Relaxed surfaces of Sr2GdOsO6 (C2/m)

Miller indices refer to the conventional cell with roughly a = 10.1 Å, b = 5.9 Å, c = 5.9 Å, beta = 124.8°. A slab's termination, or an adsorbate's site, needn't be the most stable one. Unless it was free, the lattice is the bulk crystal's, which may come from another functional.

A (111) slab with OH added as an adsorbate (Gd4HO25Os4Sr8, net moment 0.9 μB), relaxed in r2SCAN with the first 28 atoms held:
42
Lattice="5.7927 0 0 0.019 8.2834 0 0 0 26.8882" pbc="T T F"
O 5.127 3.864 6.818
O 1.359 8.035 6.883
Gd 3.211 3.908 7.656
Sr 0.09 5.979 7.746
O 3.117 6.143 7.709
Sr 0.187 1.869 7.859
O 2.792 1.718 8.019
Os 2.847 8.033 7.976
O 4.719 8.089 8.747
O 1.296 4.24 9.174
O 4.274 3.888 9.6
O 2.161 7.882 9.708
O 0.344 1.97 10.431
Sr 2.981 1.932 10.702
Os 0.127 3.898 10.699
Gd 0.049 8.058 10.718
Sr 3.016 5.78 10.767
O 5.676 5.837 10.965
O 1.711 3.879 11.852
O 4.143 0.104 12.123
O 4.739 3.534 12.265
O 1.397 8.042 12.535
O 3.225 6.085 13.422
Sr 0.092 6.142 13.62
Sr 0.108 1.706 13.686
Gd 3.059 3.864 13.67
Os 2.981 8.024 13.688
O 2.745 1.668 13.956
O 4.644 8.042 14.764
O 1.205 4.186 14.942
O 1.805 7.654 15.201
O 4.296 3.823 15.511
O 0.313 1.979 16.305
Os 0.148 3.902 16.539
Sr 3.031 5.894 16.638
Sr 2.96 1.932 16.672
O 5.645 5.775 16.658
Gd 5.68 8.038 16.694
O 3.766 8.091 17.522
O 1.62 3.951 17.6
O 4.619 3.563 18.045
H 5.068 3.541 18.896

A (111) slab with OH added as an adsorbate (Gd4HO25Os4Sr8, net moment 1 μB), relaxed in HSE06+D4 with the first 28 atoms held:
42
Lattice="5.7927 0 0 0.019 8.2834 0 0 0 26.8882" pbc="T T F"
O 5.127 3.864 6.818
O 1.359 8.035 6.883
Gd 3.211 3.908 7.656
Sr 0.09 5.979 7.746
O 3.117 6.143 7.709
Sr 0.187 1.869 7.859
O 2.792 1.718 8.019
Os 2.847 8.033 7.976
O 4.719 8.089 8.747
O 1.296 4.24 9.174
O 4.274 3.888 9.6
O 2.161 7.882 9.708
O 0.344 1.97 10.431
Sr 2.981 1.932 10.702
Os 0.127 3.898 10.699
Gd 0.049 8.058 10.718
Sr 3.016 5.78 10.767
O 5.676 5.837 10.965
O 1.711 3.879 11.852
O 4.143 0.104 12.123
O 4.739 3.534 12.265
O 1.397 8.042 12.535
O 3.225 6.085 13.422
Sr 0.092 6.142 13.62
Sr 0.108 1.706 13.686
Gd 3.059 3.864 13.67
Os 2.981 8.024 13.688
O 2.745 1.668 13.956
O 4.646 8.043 14.748
O 1.187 4.191 14.925
O 1.81 7.654 15.196
O 4.297 3.816 15.509
O 0.307 1.998 16.284
Os 0.145 3.907 16.515
Sr 2.967 1.928 16.649
O 5.626 5.766 16.618
Sr 3.039 5.921 16.599
Gd 5.68 8.041 16.658
O 3.775 8.101 17.497
O 1.605 3.971 17.554
O 4.641 3.562 18.027
H 5.089 3.529 18.873

A (111) slab with NH3 added as an adsorbate (Gd8H3NO48Os8Sr16), relaxed in r2SCAN with the first 24 atoms held:
84
Lattice="-5.7737 8.2834 0 -5.8117 -8.2834 0 0 0 26.8882" pbc="T T F"
O -6.475 -4.423 6.816
O -6.464 3.864 6.813
O -10.257 -0.251 6.887
O -4.459 -0.244 6.878
Gd -8.392 -4.373 7.653
Sr -5.722 -2.305 7.742
O -8.476 -2.136 7.676
O -2.702 -2.139 7.699
Gd -8.379 3.908 7.653
Sr -5.71 5.979 7.745
Sr -5.628 -6.421 7.856
Sr -5.61 1.87 7.855
Os -8.758 -0.253 7.968
Os -2.972 -0.25 7.972
O -8.798 1.718 8.02
O -3.005 1.72 8.019
O -6.889 -0.196 8.747
O -1.102 -0.196 8.749
O -4.515 -4.041 9.175
O -4.495 4.247 9.173
O -7.332 -4.386 9.598
O -7.313 3.893 9.597
O -9.453 -0.406 9.697
O -3.657 -0.403 9.704
O -5.484 -6.313 10.428
O -5.437 1.975 10.395
Os -5.686 -4.385 10.705
Gd -5.773 -0.204 10.723
Sr -8.624 1.927 10.679
Sr -2.81 1.922 10.684
Os -5.665 3.895 10.689
Gd -5.756 8.047 10.729
Sr -8.588 -2.492 10.753
Sr -2.803 -2.499 10.766
O -5.92 -2.438 10.954
O -5.912 5.828 10.974
O -4.068 3.866 11.826
O -4.11 -4.405 11.87
O -1.663 0.111 12.136
O -7.45 0.151 12.117
O -6.803 -4.731 12.315
O -6.816 3.52 12.269
O -10.214 -0.203 12.511
O -4.426 -0.236 12.54
O -8.368 -2.197 13.34
O -2.611 -2.196 13.413
Sr -5.7 -2.174 13.542
Gd -2.798 3.867 13.646
Sr -5.693 -6.629 13.705
Os -8.638 -0.265 13.676
Os -2.846 -0.263 13.692
Gd -8.499 3.842 13.653
Sr -5.672 6.06 13.685
Sr -5.699 1.715 13.77
O -3.062 1.659 13.948
O -8.837 1.66 14.037
O -6.981 -0.344 14.741
O -1.206 -0.272 14.821
O -4.608 4.129 14.886
O -4.598 -4.011 15.001
O -9.872 -0.68 15.113
O -4.043 -0.599 15.235
O -7.315 3.964 15.507
O -7.392 -4.564 15.626
O -5.392 -6.259 16.403
Os -5.724 -4.329 16.424
O -5.615 1.885 16.36
Sr -2.628 -2.237 16.493
Sr -3.045 1.689 16.508
Sr -8.815 -2.401 16.636
Os -5.607 3.873 16.597
Gd -6.107 -0.301 16.728
Sr -8.543 2.087 16.747
Gd -5.803 8.073 16.749
O -5.735 5.818 16.795
O -6.216 -2.57 16.918
O -8.033 -0.16 17.499
O -3.973 3.775 17.524
O -4.05 -4.113 17.634
O -1.944 -0.167 17.577
N -6.769 3.496 18.265
H -4.32 -3.949 18.541
H -6.895 4.344 18.813
H -6.217 2.898 18.878

A (111) slab with NH3 added as an adsorbate (Gd8H3NO48Os8Sr16), relaxed in r2SCAN with the first 24 atoms held:
84
Lattice="-5.7737 8.2834 0 -5.8117 -8.2834 0 0 0 26.8882" pbc="T T F"
O -6.475 -4.423 6.816
O -6.464 3.864 6.813
O -10.257 -0.251 6.887
O -4.459 -0.244 6.878
Gd -8.392 -4.373 7.653
Sr -5.722 -2.305 7.742
O -8.476 -2.136 7.676
O -2.702 -2.139 7.699
Gd -8.379 3.908 7.653
Sr -5.71 5.979 7.745
Sr -5.628 -6.421 7.856
Sr -5.61 1.87 7.855
Os -8.758 -0.253 7.968
Os -2.972 -0.25 7.972
O -8.798 1.718 8.02
O -3.005 1.72 8.019
O -6.889 -0.196 8.747
O -1.102 -0.196 8.749
O -4.515 -4.041 9.175
O -4.495 4.247 9.173
O -7.332 -4.386 9.598
O -7.313 3.893 9.597
O -9.453 -0.406 9.697
O -3.657 -0.403 9.704
O -5.471 -6.319 10.433
O -5.449 1.979 10.418
Os -5.687 -4.386 10.697
Sr -2.807 -2.502 10.747
Gd -5.768 -0.213 10.717
Sr -8.61 1.926 10.68
Sr -2.82 1.945 10.699
Os -5.663 3.903 10.7
Gd -5.753 8.046 10.718
Sr -8.58 -2.49 10.79
O -5.916 -2.442 10.97
O -5.93 5.832 10.966
O -4.093 -4.408 11.823
O -4.086 3.892 11.878
O -7.479 0.065 12.095
O -1.666 0.11 12.111
O -6.855 -4.747 12.265
O -6.817 3.544 12.285
O -10.233 -0.32 12.538
O -4.429 -0.178 12.529
O -8.349 -2.203 13.449
O -2.654 -2.198 13.419
Sr -5.709 -2.12 13.611
Gd -8.546 3.848 13.632
Sr -5.736 -6.613 13.676
Os -8.643 -0.275 13.668
Os -2.843 -0.25 13.67
Gd -2.718 3.87 13.704
Sr -5.692 6.033 13.655
Sr -5.646 1.764 13.76
O -8.903 1.655 13.877
O -2.998 1.675 13.975
O -4.854 -4.244 14.674
O -1.201 -0.314 14.772
O -7.003 -0.199 14.786
O -4.654 4.077 14.902
O -9.806 -0.589 15.218
O -4.051 -0.555 15.174
O -7.371 3.804 15.536
O -7.363 -4.43 15.688
O -5.504 -6.378 16.366
Os -5.489 -4.413 16.418
Sr -8.694 1.654 16.404
O -5.536 1.901 16.442
Sr -2.839 -2.293 16.492
Os -5.632 3.874 16.547
Sr -8.674 -2.394 16.623
Sr -2.946 1.845 16.558
O -5.684 -2.518 16.694
Gd -5.93 -0.3 16.727
O -5.88 5.788 16.721
Gd -5.953 8.011 16.725
O -3.938 -4.455 17.466
O -2.108 -0.205 17.546
O -7.844 -0.272 17.584
O -4.052 3.901 17.579
H -7.779 3.736 18.336
N -6.759 3.654 18.421
H -6.543 2.756 18.844
H -6.422 4.375 19.05
